Relaxed structures: Si0.125Ge0.875/Si0.59375Ge0.40625 on Si(001)

Each layer is strained to the substrate's lattice, and an alloy is one quasirandom cell.

A superlattice of the two layers (Ge59Si37), relaxed in r2SCAN:
96
Lattice="7.682 0 0 0 7.682 0 0 0 33.994" pbc="T T T"
Si 0.029 0.006 0.697
Ge 3.812 0.019 0.722
Ge 0.002 3.837 0.679
Ge 3.839 3.823 0.694
Si 1.892 0.004 2.121
Ge 5.792 0.01 2.114
Ge 1.919 3.839 2.143
Ge 5.763 3.832 2.138
Ge 1.938 1.889 3.572
Ge 5.743 1.915 3.598
Ge 1.912 5.795 3.552
Ge 5.769 5.767 3.567
Ge 0.005 1.917 5.022
Si 3.835 1.912 5.006
Ge 0.003 5.765 5.027
Ge 3.838 5.769 5.007
Ge 3.841 0.028 6.441
Ge 3.837 3.813 6.436
Ge 0 0.005 6.479
Ge 0.004 3.836 6.473
Ge 1.931 0.008 7.913
Ge 5.752 0.009 7.912
Ge 1.926 3.832 7.919
Ge 5.756 3.832 7.919
Ge 1.944 1.916 9.385
Ge 5.74 1.912 9.39
Ge 1.92 5.765 9.357
Ge 5.763 5.769 9.363
Ge 0.004 1.888 10.83
Si 3.838 1.914 10.802
Ge 0.004 5.795 10.833
Ge 3.838 5.765 10.805
Ge 3.814 0.028 12.239
Ge 3.841 3.811 12.217
Si 0.024 0.007 12.279
Ge 0 3.836 12.251
Si 1.91 0.012 13.664
Ge 5.772 0.009 13.667
Ge 1.931 3.83 13.686
Ge 5.75 3.831 13.687
Ge 1.95 1.888 15.127
Ge 5.729 1.916 15.15
Ge 1.927 5.794 15.085
Ge 5.753 5.765 15.118
Ge 0.009 5.768 16.546
Ge 0.002 1.914 16.555
Si 3.835 1.928 16.579
Ge 3.83 5.75 16.57
Ge 3.84 0.022 18.005
Ge 0.008 3.841 17.998
Si 3.831 3.818 17.963
Ge 0 7.681 18.016
Si 5.728 3.856 19.348
Si 1.921 0.006 19.411
Si 1.954 3.832 19.372
Si 5.761 7.665 19.408
Si 5.768 5.742 20.742
Si 1.914 5.75 20.725
Si 1.926 1.93 20.756
Ge 5.755 1.938 20.774
Si 0.034 1.955 22.136
Si 0.011 5.723 22.092
Ge 3.83 5.755 22.143
Si 3.805 1.927 22.156
Si 3.824 0.026 23.51
Si 3.803 3.815 23.533
Si 0.04 3.851 23.508
Ge 0.014 7.669 23.482
Ge 5.734 0.003 24.901
Si 1.918 3.841 24.926
Ge 5.766 3.838 24.871
Ge 1.946 7.681 24.956
Ge 5.784 1.931 26.347
Si 1.901 1.955 26.325
Si 1.954 5.726 26.321
Ge 5.725 5.75 26.342
Si 0.031 1.929 27.719
Si 3.806 5.723 27.748
Ge 0.034 5.756 27.712
Ge 3.81 1.961 27.754
Ge 0.02 0.029 29.136
Ge 3.823 7.651 29.146
Ge 0.01 3.816 29.152
Si 3.83 3.871 29.18
Si 5.75 3.863 30.533
Si 5.768 7.663 30.516
Si 1.916 0.004 30.567
Si 1.932 3.841 30.561
Si 1.925 1.92 31.922
Ge 5.758 1.911 31.915
Si 1.886 5.765 31.904
Si 5.799 5.774 31.894
Si 0.026 1.895 33.299
Si 3.816 1.913 33.295
Si 0.003 5.79 33.299
Ge 3.842 5.771 33.258
